Relaxed structures from a DFT study of Zn(C2H5) adsorbed on Ni(111)

They can include metastable forms and reference structures, such as a clean host or a free molecule. Learned potentials proposed many of the starting structures, and made any amorphous part.

A slab (C2H5Ni64Zn, net moment 39 μB), relaxed in rev-vdW-DF2 with the first 32 atoms held:
72
Lattice="9.8909 0 0 -4.9455 8.5658 0 0 0 25" pbc="T T F"
Ni 0 0 6
Ni 2.473 0 6
Ni 4.946 0 6
Ni 7.418 0 6
Ni -1.236 2.141 6
Ni 1.236 2.141 6
Ni 3.709 2.141 6
Ni 6.182 2.141 6
Ni -2.473 4.283 6
Ni 0 4.283 6
Ni 2.473 4.283 6
Ni 4.946 4.283 6
Ni -3.709 6.424 6
Ni -1.236 6.424 6
Ni 1.236 6.424 6
Ni 3.709 6.424 6
Ni 0 1.428 8.019
Ni 2.473 1.428 8.019
Ni 4.946 1.428 8.019
Ni 7.418 1.428 8.019
Ni -1.236 3.569 8.019
Ni 1.236 3.569 8.019
Ni 3.709 3.569 8.019
Ni 6.182 3.569 8.019
Ni -2.473 5.71 8.019
Ni 0 5.71 8.019
Ni 2.473 5.71 8.019
Ni 4.946 5.71 8.019
Ni -3.709 7.852 8.019
Ni -1.236 7.852 8.019
Ni 1.236 7.852 8.019
Ni 3.709 7.852 8.019
Ni 1.24 0.711 10.028
Ni 3.714 0.71 10.027
Ni 6.185 0.711 10.036
Ni 8.661 0.711 10.037
Ni 0.003 2.854 10.029
Ni 2.476 2.853 10.026
Ni 4.951 2.854 10.028
Ni 7.423 2.852 10.035
Ni -1.232 4.995 10.035
Ni 1.241 4.993 10.036
Ni 3.712 4.993 10.037
Ni 6.185 4.995 10.036
Ni -2.469 7.135 10.03
Ni 0.004 7.137 10.035
Ni 2.477 7.136 10.034
Ni 4.95 7.138 10.037
Ni -1.233 2.14 12.032
Ni 1.234 2.142 12.03
Ni 3.721 2.144 12.02
Ni 6.186 2.14 12.032
Ni -2.469 4.281 12.033
Ni 0.003 4.28 12.032
Ni 2.477 4.278 12.041
Ni 4.95 4.28 12.033
Ni -3.704 6.422 12.033
Ni -1.233 6.422 12.032
Ni 1.241 6.422 12.033
Ni 3.713 6.422 12.033
Ni -4.939 8.565 12.043
Ni -2.47 8.557 12.032
Ni 0.002 8.564 12.04
Ni 2.477 8.563 12.033
Zn 2.476 1.428 14.049
H 4.928 1.815 15.91
H 4.046 3.352 15.908
C 2.75 1.587 15.998
C 4.045 2.33 16.317
H 2.751 0.561 16.396
H 1.864 2.106 16.393
H 4.192 2.416 17.408

A slab (C2H5Ni64Zn, net moment 39 μB), relaxed in rev-vdW-DF2 with the first 32 atoms held:
72
Lattice="9.8909 0 0 -4.9455 8.5658 0 0 0 25" pbc="T T F"
Ni 0 0 6
Ni 2.473 0 6
Ni 4.946 0 6
Ni 7.418 0 6
Ni -1.236 2.141 6
Ni 1.236 2.141 6
Ni 3.709 2.141 6
Ni 6.182 2.141 6
Ni -2.473 4.283 6
Ni 0 4.283 6
Ni 2.473 4.283 6
Ni 4.946 4.283 6
Ni -3.709 6.424 6
Ni -1.236 6.424 6
Ni 1.236 6.424 6
Ni 3.709 6.424 6
Ni 0 1.428 8.019
Ni 2.473 1.428 8.019
Ni 4.946 1.428 8.019
Ni 7.418 1.428 8.019
Ni -1.236 3.569 8.019
Ni 1.236 3.569 8.019
Ni 3.709 3.569 8.019
Ni 6.182 3.569 8.019
Ni -2.473 5.71 8.019
Ni 0 5.71 8.019
Ni 2.473 5.71 8.019
Ni 4.946 5.71 8.019
Ni -3.709 7.852 8.019
Ni -1.236 7.852 8.019
Ni 1.236 7.852 8.019
Ni 3.709 7.852 8.019
Ni 1.242 0.712 10.028
Ni 3.714 0.711 10.031
Ni 6.185 0.711 10.035
Ni 8.657 0.713 10.028
Ni 0.005 2.851 10.037
Ni 2.476 2.851 10.037
Ni 4.948 2.853 10.036
Ni 7.422 2.853 10.035
Ni -1.233 4.996 10.036
Ni 1.24 4.994 10.034
Ni 3.714 4.996 10.036
Ni 6.186 4.993 10.028
Ni -2.467 7.136 10.028
Ni 0.003 7.135 10.036
Ni 2.478 7.136 10.036
Ni 4.949 7.136 10.026
Ni 2.481 0 12.037
Ni 9.888 0.003 12.022
Ni -1.234 2.139 12.032
Ni 1.24 2.136 12.043
Ni 3.713 2.138 12.033
Ni 6.185 2.139 12.033
Ni -2.47 4.28 12.032
Ni 0.004 4.28 12.033
Ni 2.477 4.281 12.033
Ni 4.95 4.28 12.032
Ni -1.235 6.423 12.041
Ni 1.241 6.422 12.033
Ni 3.715 6.423 12.04
Ni 6.187 6.413 12.023
Ni 0.003 8.564 12.032
Ni 2.476 8.564 12.032
Zn -3.707 7.849 14.048
H 4.578 5.862 15.788
H 3.672 7.385 15.784
C -4.051 7.644 15.981
C 4.543 6.873 16.221
H 0.859 0.094 16.403
H -3.176 7.127 16.403
H 4.345 6.758 17.301

A slab (C2H5Ni64Zn, net moment 39 μB), relaxed in rev-vdW-DF2 with the first 32 atoms held:
72
Lattice="9.8909 0 0 -4.9455 8.5658 0 0 0 25" pbc="T T F"
Ni 0 0 6
Ni 2.473 0 6
Ni 4.946 0 6
Ni 7.418 0 6
Ni -1.236 2.141 6
Ni 1.236 2.141 6
Ni 3.709 2.141 6
Ni 6.182 2.141 6
Ni -2.473 4.283 6
Ni 0 4.283 6
Ni 2.473 4.283 6
Ni 4.946 4.283 6
Ni -3.709 6.424 6
Ni -1.236 6.424 6
Ni 1.236 6.424 6
Ni 3.709 6.424 6
Ni 0 1.428 8.019
Ni 2.473 1.428 8.019
Ni 4.946 1.428 8.019
Ni 7.418 1.428 8.019
Ni -1.236 3.569 8.019
Ni 1.236 3.569 8.019
Ni 3.709 3.569 8.019
Ni 6.182 3.569 8.019
Ni -2.473 5.71 8.019
Ni 0 5.71 8.019
Ni 2.473 5.71 8.019
Ni 4.946 5.71 8.019
Ni -3.709 7.852 8.019
Ni -1.236 7.852 8.019
Ni 1.236 7.852 8.019
Ni 3.709 7.852 8.019
Ni 1.242 0.712 10.028
Ni 3.714 0.711 10.035
Ni 6.184 0.712 10.029
Ni 8.658 0.712 10.026
Ni 0.003 2.851 10.036
Ni 2.476 2.854 10.036
Ni 4.95 2.853 10.035
Ni 7.423 2.851 10.036
Ni -1.232 4.994 10.034
Ni 1.241 4.996 10.037
Ni 3.713 4.994 10.03
Ni 6.186 4.995 10.036
Ni -2.47 7.135 10.036
Ni 0.006 7.135 10.037
Ni 2.477 7.135 10.028
Ni 4.95 7.134 10.027
Ni 0.012 0.002 12.02
Ni 7.415 0 12.028
Ni -1.232 2.136 12.04
Ni 1.241 2.139 12.033
Ni 3.713 2.139 12.033
Ni 6.185 2.138 12.032
Ni -2.469 4.28 12.033
Ni 0.004 4.28 12.033
Ni 2.478 4.28 12.033
Ni 4.949 4.281 12.032
Ni -3.707 6.423 12.04
Ni -1.232 6.422 12.033
Ni 1.243 6.423 12.043
Ni 3.712 6.415 12.033
Ni -2.469 8.564 12.032
Ni 0.004 8.565 12.032
Zn 3.715 7.848 14.049
H 0.945 0.497 15.896
H -0.411 1.638 15.887
C 3.923 8.102 15.996
C -0.061 0.682 16.303
H 4.278 7.141 16.398
H 2.914 8.288 16.394
H 0.051 0.823 17.393

A slab (C2H5Ni64Zn, net moment 39 μB), relaxed in rev-vdW-DF2 with the first 32 atoms held:
72
Lattice="9.8909 0 0 -4.9455 8.5658 0 0 0 25" pbc="T T F"
Ni 0 0 6
Ni 2.473 0 6
Ni 4.946 0 6
Ni 7.418 0 6
Ni -1.236 2.141 6
Ni 1.236 2.141 6
Ni 3.709 2.141 6
Ni 6.182 2.141 6
Ni -2.473 4.283 6
Ni 0 4.283 6
Ni 2.473 4.283 6
Ni 4.946 4.283 6
Ni -3.709 6.424 6
Ni -1.236 6.424 6
Ni 1.236 6.424 6
Ni 3.709 6.424 6
Ni 0 1.428 8.019
Ni 2.473 1.428 8.019
Ni 4.946 1.428 8.019
Ni 7.418 1.428 8.019
Ni -1.236 3.569 8.019
Ni 1.236 3.569 8.019
Ni 3.709 3.569 8.019
Ni 6.182 3.569 8.019
Ni -2.473 5.71 8.019
Ni 0 5.71 8.019
Ni 2.473 5.71 8.019
Ni 4.946 5.71 8.019
Ni -3.709 7.852 8.019
Ni -1.236 7.852 8.019
Ni 1.236 7.852 8.019
Ni 3.709 7.852 8.019
Ni 1.24 0.711 10.029
Ni 3.714 0.71 10.027
Ni 6.185 0.711 10.036
Ni 8.661 0.711 10.037
Ni 0.003 2.854 10.029
Ni 2.476 2.853 10.026
Ni 4.952 2.854 10.028
Ni 7.423 2.853 10.035
Ni -1.232 4.995 10.035
Ni 1.241 4.993 10.036
Ni 3.712 4.993 10.037
Ni 6.185 4.995 10.036
Ni -2.469 7.135 10.03
Ni 0.004 7.137 10.035
Ni 2.477 7.136 10.034
Ni 4.95 7.138 10.037
Ni -1.232 2.14 12.032
Ni 1.234 2.142 12.03
Ni 3.722 2.144 12.019
Ni 6.186 2.14 12.032
Ni -2.469 4.281 12.033
Ni 0.003 4.28 12.032
Ni 2.477 4.278 12.04
Ni 4.95 4.28 12.033
Ni -3.704 6.422 12.033
Ni -1.233 6.422 12.032
Ni 1.241 6.422 12.033
Ni 3.713 6.422 12.033
Ni -4.939 8.565 12.043
Ni -2.47 8.557 12.033
Ni 0.002 8.565 12.039
Ni 2.477 8.563 12.033
Zn 2.479 1.433 14.048
H 4.928 1.964 15.87
H 3.964 3.451 15.873
C 2.767 1.619 15.993
C 4.024 2.434 16.288
H 2.829 0.597 16.397
H 1.86 2.092 16.398
H 4.184 2.535 17.376

A slab (C2H5Ni64Zn, net moment 39 μB), relaxed in rev-vdW-DF2 with the first 32 atoms held:
72
Lattice="9.8909 0 0 -4.9455 8.5658 0 0 0 25" pbc="T T F"
Ni 0 0 6
Ni 2.473 0 6
Ni 4.946 0 6
Ni 7.418 0 6
Ni -1.236 2.141 6
Ni 1.236 2.141 6
Ni 3.709 2.141 6
Ni 6.182 2.141 6
Ni -2.473 4.283 6
Ni 0 4.283 6
Ni 2.473 4.283 6
Ni 4.946 4.283 6
Ni -3.709 6.424 6
Ni -1.236 6.424 6
Ni 1.236 6.424 6
Ni 3.709 6.424 6
Ni 0 1.428 8.019
Ni 2.473 1.428 8.019
Ni 4.946 1.428 8.019
Ni 7.418 1.428 8.019
Ni -1.236 3.569 8.019
Ni 1.236 3.569 8.019
Ni 3.709 3.569 8.019
Ni 6.182 3.569 8.019
Ni -2.473 5.71 8.019
Ni 0 5.71 8.019
Ni 2.473 5.71 8.019
Ni 4.946 5.71 8.019
Ni -3.709 7.852 8.019
Ni -1.236 7.852 8.019
Ni 1.236 7.852 8.019
Ni 3.709 7.852 8.019
Ni 1.24 0.711 10.024
Ni 3.714 0.713 10.03
Ni 6.187 0.712 10.035
Ni 8.659 0.713 10.032
Ni 0.002 2.853 10.029
Ni 2.478 2.852 10.03
Ni 4.948 2.853 10.038
Ni 7.424 2.852 10.038
Ni -1.232 4.994 10.034
Ni 1.241 4.993 10.034
Ni 3.713 4.995 10.035
Ni 6.186 4.996 10.039
Ni -2.47 7.134 10.03
Ni 0.004 7.136 10.033
Ni 2.478 7.137 10.034
Ni 4.951 7.136 10.032
Ni -1.232 2.139 12.04
Ni 1.24 2.148 12.024
Ni 3.712 2.139 12.038
Ni 6.185 2.139 12.035
Ni -2.469 4.281 12.034
Ni 0.004 4.281 12.032
Ni 2.477 4.28 12.032
Ni 4.949 4.281 12.035
Ni -3.705 6.423 12.041
Ni -1.232 6.422 12.031
Ni 1.241 6.422 12.032
Ni 3.714 6.423 12.033
Ni -2.462 8.559 12.025
Ni 0.004 8.563 12.031
Ni 2.478 8.564 12.033
Ni 4.944 8.56 12.036
Zn 1.233 0.711 14.05
H 3.682 1.351 15.827
H 2.66 2.799 15.833
C 1.539 0.922 15.99
C 2.768 1.788 16.256
H 0.62 1.364 16.405
H -3.298 8.473 16.401
H 2.942 1.906 17.34
